Relaxed structures: I-42d ZnSiAs2(110) on Fm-3m SrCl2(110)

3 cells of ZnSiAs2(110) on 4 of SrCl2(110), with [1-11] along [001]; the film is strained by +4.3% and +1.7% in the plane and −1.6% along its normal. The learned potential PET-MAD placed the film on the substrate, for up to three pairs of terminations. DFT then relaxed up to 6 Å on each side of the interface, with the rest of the substrate held and the rest of the film rigid, and the same atoms of each slab alone.

The interface (72 As, 64 Cl, 36 Si, 32 Sr and 36 Zn atoms), relaxed in r2SCAN+rVV10:
240
Lattice="0 6.9622 0 -19.6919 0 0 0 0 56" pbc="T T F"
Cl -14.771 1.791 6.962
Cl -9.848 1.791 6.962
Cl -4.925 1.791 6.962
Cl -0.002 1.791 6.962
Cl -14.771 5.178 6.966
Cl -9.848 5.178 6.966
Cl -4.925 5.178 6.966
Cl -0.003 5.178 6.966
Sr -17.235 3.483 7.276
Sr -12.312 3.483 7.276
Sr -7.389 3.483 7.276
Sr -2.466 3.483 7.276
Sr -14.768 0.003 9.386
Sr -9.845 0.003 9.386
Sr -4.922 0.003 9.386
Sr 0.001 0.003 9.386
Cl -17.23 1.719 9.54
Cl -12.307 1.719 9.54
Cl -7.384 1.719 9.54
Cl -2.461 1.719 9.54
Cl -17.229 5.247 9.543
Cl -12.306 5.247 9.543
Cl -7.383 5.247 9.543
Cl -2.46 5.247 9.543
Cl -14.769 1.74 11.966
Cl -9.846 1.74 11.966
Cl -4.923 1.74 11.966
Cl 0 1.74 11.966
Sr -17.23 3.481 11.966
Sr -12.307 3.481 11.966
Sr -7.385 3.481 11.966
Sr -2.462 3.481 11.966
Cl -14.769 5.222 11.966
Cl -9.846 5.222 11.966
Cl -4.923 5.222 11.966
Cl 0 5.222 11.966
Sr -14.769 0 14.428
Sr -9.846 0 14.428
Sr -4.923 0 14.428
Sr 0 0 14.428
Cl -17.23 1.74 14.428
Cl -12.307 1.74 14.428
Cl -7.385 1.74 14.428
Cl -2.462 1.74 14.428
Cl -17.23 5.222 14.428
Cl -12.307 5.222 14.428
Cl -7.385 5.222 14.428
Cl -2.462 5.222 14.428
Cl -14.769 1.74 16.889
Cl -9.846 1.74 16.889
Cl -4.923 1.74 16.889
Cl 0 1.74 16.889
Sr -17.23 3.481 16.889
Sr -12.307 3.481 16.889
Sr -7.385 3.481 16.889
Sr -2.462 3.481 16.889
Cl -14.769 5.222 16.889
Cl -9.846 5.222 16.889
Cl -4.923 5.222 16.889
Cl 0 5.222 16.889
Sr -14.769 0 19.351
Sr -9.846 0 19.351
Sr -4.923 0 19.351
Sr 0 0 19.351
Cl -17.23 1.74 19.351
Cl -12.307 1.74 19.351
Cl -7.385 1.74 19.351
Cl -2.462 1.74 19.351
Cl -17.23 5.222 19.351
Cl -12.307 5.222 19.351
Cl -7.385 5.222 19.351
Cl -2.462 5.222 19.351
Cl -14.841 1.838 21.715
Cl -9.754 1.868 21.748
Cl -5.02 1.899 21.685
Cl -19.6 1.982 21.675
Sr -2.478 3.438 21.716
Sr -12.255 3.413 21.82
Sr -17.17 3.65 21.873
Sr -7.402 3.672 21.94
Cl -9.981 5.346 21.872
Cl -14.514 5.309 21.99
Cl -4.687 5.364 21.981
Cl -0.297 5.443 21.953
Cl -2.515 1.683 24.026
Cl -17.285 5.608 23.988
Cl -12.398 1.581 24.089
Sr -9.724 0.273 24.239
Sr -5.067 0.298 24.206
Sr -19.554 0.455 24.156
Cl -7.351 5.542 24.182
Sr -14.902 0.199 24.256
Cl -17.158 2.037 24.327
Cl -7.322 2.026 24.375
Cl -11.289 5.088 25.293
Cl -0.899 5.162 25.702
As -10.521 1.507 27.106
As -17.164 3.92 27.111
As -4.013 6.168 27.073
As -0.802 1.377 27.298
As -7.478 3.764 27.346
As -14.009 6.091 27.349
Zn -11.454 6.191 27.437
Si -1.717 6.117 27.493
Zn -18.085 1.805 27.819
Zn -5.037 4.088 27.761
Si -8.422 1.667 27.92
Si -15.063 4.029 27.878
As -7.243 0.17 29.235
Zn -4.751 0.196 29.185
As -13.827 2.543 29.191
Zn -11.32 2.559 29.213
Si -1.536 2.558 29.226
As -0.753 4.826 29.23
Si -14.699 0.303 29.28
As -3.951 2.551 29.304
Zn -17.953 4.878 29.265
As -10.531 4.899 29.316
Si -8.133 4.897 29.304
As -17.088 0.248 29.369
Si -17.984 1.409 31.247
Zn -8.113 1.441 31.223
As -0.697 1.427 31.162
Si -4.824 3.714 31.218
Zn -14.67 3.764 31.218
As -7.236 3.76 31.196
Si -11.401 6.04 31.214
As -13.807 6.098 31.163
Zn -1.554 6.05 31.216
As -10.615 1.36 31.256
As -17.175 3.681 31.274
As -4.043 6 31.255
As -17.17 0.2 33.111
As -4.042 2.521 33.111
As -10.606 4.842 33.111
Zn -14.68 0.249 33.159
Si -4.838 0.249 33.159
As -7.247 0.264 33.203
As -13.811 2.584 33.203
Si -11.402 2.569 33.159
Zn -1.552 2.57 33.159
Si -17.966 4.89 33.159
Zn -8.116 4.891 33.159
As -0.683 4.905 33.203
Zn -17.962 1.408 35.1
As -10.528 1.422 35.059
Si -8.118 1.41 35.106
As -17.092 3.743 35.059
Si -14.682 3.731 35.106
Zn -4.834 3.729 35.1
Zn -11.398 6.05 35.1
As -3.964 6.064 35.059
Si -1.554 6.052 35.106
As -0.761 1.363 35.15
As -7.325 3.684 35.15
As -13.889 6.005 35.15
As -7.324 0.2 37.003
As -13.888 2.521 37.003
As -0.76 4.842 37.003
Si -14.684 0.249 37.051
Zn -4.834 0.249 37.05
As -17.093 0.264 37.095
Zn -11.398 2.57 37.05
As -3.965 2.584 37.095
Si -1.556 2.569 37.051
Zn -17.962 4.891 37.05
As -10.529 4.905 37.095
Si -8.12 4.89 37.051
Si -17.964 1.41 38.998
As -10.607 1.363 39.042
Zn -8.116 1.408 38.992
As -0.682 1.422 38.951
As -17.171 3.684 39.042
Zn -14.68 3.729 38.992
As -7.246 3.743 38.951
Si -4.836 3.731 38.998
As -4.043 6.005 39.042
Zn -1.552 6.05 38.992
As -13.81 6.064 38.951
Si -11.4 6.052 38.998
As -17.17 0.2 40.895
Zn -14.68 0.249 40.942
Si -4.838 0.249 40.942
As -4.042 2.521 40.895
Si -11.402 2.569 40.942
Zn -1.552 2.57 40.942
As -10.606 4.842 40.895
Si -17.966 4.89 40.942
Zn -8.116 4.891 40.942
As -7.247 0.264 40.986
As -13.811 2.584 40.986
As -0.683 4.905 40.986
As -10.528 1.422 42.842
As -17.092 3.743 42.842
As -3.964 6.064 42.842
Zn -17.962 1.408 42.883
Si -8.118 1.41 42.89
As -0.761 1.363 42.934
Si -14.682 3.731 42.89
As -7.325 3.684 42.934
Zn -4.834 3.729 42.883
As -13.889 6.005 42.934
Zn -11.398 6.05 42.883
Si -1.554 6.052 42.89
Si -14.701 0.246 44.821
As -7.322 0.2 44.797
Zn -4.822 0.261 44.829
As -13.886 2.52 44.797
Zn -11.386 2.582 44.829
Si -1.573 2.567 44.821
As -0.758 4.841 44.797
Zn -17.95 4.903 44.829
Si -8.137 4.887 44.821
As -17.112 0.281 44.863
As -3.984 2.601 44.863
As -10.548 4.922 44.863
As -0.689 1.39 46.705
As -7.253 3.711 46.705
As -13.817 6.031 46.705
Si -17.975 1.435 46.793
Si -4.848 3.756 46.793
Si -11.412 6.077 46.793
As -10.564 1.37 46.852
Zn -8.054 1.361 46.86
As -17.128 3.691 46.852
Zn -14.618 3.681 46.86
As -4 6.012 46.852
Zn -1.49 6.002 46.86
Si -5.191 0.531 48.219
Si -11.755 2.852 48.219
Si -18.319 5.172 48.219
Zn -14.85 0.598 48.273
Zn -1.722 2.919 48.273
Zn -8.286 5.239 48.273
As -17.308 0.283 48.76
As -4.179 2.603 48.76
As -10.743 4.924 48.76
As -7.293 0.365 49.019
As -13.857 2.686 49.019
As -0.729 5.006 49.019

The strained slab of I-42d ZnSiAs2(110) alone (72 As, 36 Si and 36 Zn atoms), relaxed in r2SCAN+rVV10:
144
Lattice="0 6.9622 0 -19.6919 0 0 0 0 35.84" pbc="T T F"
As -10.56 1.552 6.912
As -17.126 3.873 6.911
As -3.996 6.194 6.911
As -0.885 1.441 7.207
As -7.448 3.761 7.208
As -14.012 6.081 7.209
Zn -18.131 1.797 7.677
Zn -5.002 4.118 7.677
Zn -11.567 6.439 7.677
Si -8.465 1.686 7.753
Si -15.03 4.005 7.753
Si -1.901 6.327 7.753
As -7.262 0.199 9.09
Zn -4.747 0.218 9.081
As -13.826 2.52 9.091
Zn -11.311 2.539 9.082
As -0.699 4.84 9.09
Zn -17.876 4.859 9.082
As -17.087 0.252 9.235
Si -14.687 0.272 9.158
As -3.959 2.573 9.235
Si -1.558 2.592 9.157
As -10.523 4.894 9.235
Si -8.122 4.913 9.158
Si -17.965 1.405 11.128
Zn -8.098 1.441 11.108
As -0.679 1.454 11.071
Si -4.836 3.726 11.128
Zn -14.662 3.762 11.109
As -7.243 3.775 11.071
Si -11.4 6.047 11.129
As -13.807 6.096 11.071
Zn -1.534 6.082 11.109
As -10.604 1.366 11.154
As -17.169 3.687 11.154
As -4.041 6.007 11.154
As -17.16 0.208 13.01
As -4.032 2.529 13.01
As -10.596 4.85 13.01
Zn -14.67 0.257 13.057
As -7.237 0.272 13.101
Si -4.828 0.256 13.058
As -13.801 2.592 13.101
Si -11.392 2.577 13.058
Zn -1.542 2.578 13.057
Si -17.956 4.898 13.058
Zn -8.106 4.898 13.057
As -0.673 4.913 13.101
Zn -17.952 1.416 14.999
As -10.518 1.43 14.958
Si -8.108 1.418 15.005
As -0.751 1.371 15.049
Si -14.672 3.739 15.005
As -7.315 3.692 15.049
Zn -4.824 3.737 14.999
As -17.082 3.751 14.958
As -13.879 6.012 15.049
Zn -11.388 6.058 14.999
As -3.954 6.072 14.958
Si -1.544 6.059 15.005
As -7.314 0.208 16.901
Si -14.674 0.256 16.949
Zn -4.824 0.257 16.949
As -13.878 2.529 16.901
Zn -11.388 2.578 16.949
Si -1.546 2.577 16.949
As -0.75 4.85 16.901
Zn -17.952 4.898 16.949
Si -8.11 4.898 16.949
As -17.083 0.272 16.993
As -3.955 2.592 16.993
As -10.519 4.913 16.993
As -0.672 1.43 18.849
As -7.236 3.751 18.849
As -13.8 6.072 18.849
Si -17.954 1.418 18.896
As -10.597 1.371 18.94
Zn -8.106 1.416 18.89
As -17.161 3.692 18.94
Zn -14.67 3.737 18.89
Si -4.826 3.739 18.896
As -4.033 6.012 18.94
Si -11.39 6.059 18.896
Zn -1.542 6.058 18.89
As -17.16 0.208 20.793
Zn -14.67 0.257 20.84
Si -4.828 0.256 20.841
As -4.032 2.529 20.793
Si -11.392 2.577 20.841
Zn -1.542 2.578 20.84
As -10.596 4.85 20.793
Si -17.956 4.898 20.841
Zn -8.106 4.898 20.84
As -7.237 0.272 20.885
As -13.801 2.592 20.885
As -0.673 4.913 20.885
As -10.518 1.43 22.741
As -17.082 3.751 22.741
As -3.954 6.072 22.741
Zn -17.952 1.416 22.782
Si -8.108 1.418 22.788
As -0.751 1.371 22.832
Si -14.672 3.739 22.788
As -7.315 3.692 22.832
Zn -4.824 3.737 22.782
As -13.879 6.012 22.832
Zn -11.388 6.058 22.782
Si -1.544 6.059 22.788
As -7.312 0.207 24.696
Si -14.691 0.254 24.72
Zn -4.812 0.269 24.727
As -13.876 2.528 24.696
Zn -11.376 2.59 24.727
Si -1.563 2.574 24.72
As -0.748 4.849 24.696
Zn -17.94 4.911 24.727
Si -8.127 4.895 24.72
As -17.102 0.288 24.761
As -3.974 2.609 24.761
As -10.538 4.93 24.761
As -0.679 1.398 26.603
As -7.243 3.718 26.603
As -13.807 6.039 26.603
Si -17.965 1.443 26.691
Si -4.838 3.764 26.691
Si -11.402 6.085 26.691
As -10.554 1.378 26.75
Zn -8.044 1.368 26.759
As -17.118 3.699 26.75
Zn -14.608 3.689 26.759
As -3.99 6.02 26.75
Zn -1.48 6.01 26.759
Si -5.181 0.539 28.118
Si -11.745 2.86 28.118
Si -18.309 5.18 28.118
Zn -14.84 0.606 28.172
Zn -1.712 2.926 28.172
Zn -8.276 5.247 28.172
As -17.297 0.291 28.658
As -4.17 2.611 28.658
As -10.733 4.932 28.658
As -7.283 0.372 28.917
As -13.847 2.693 28.917
As -0.719 5.014 28.917
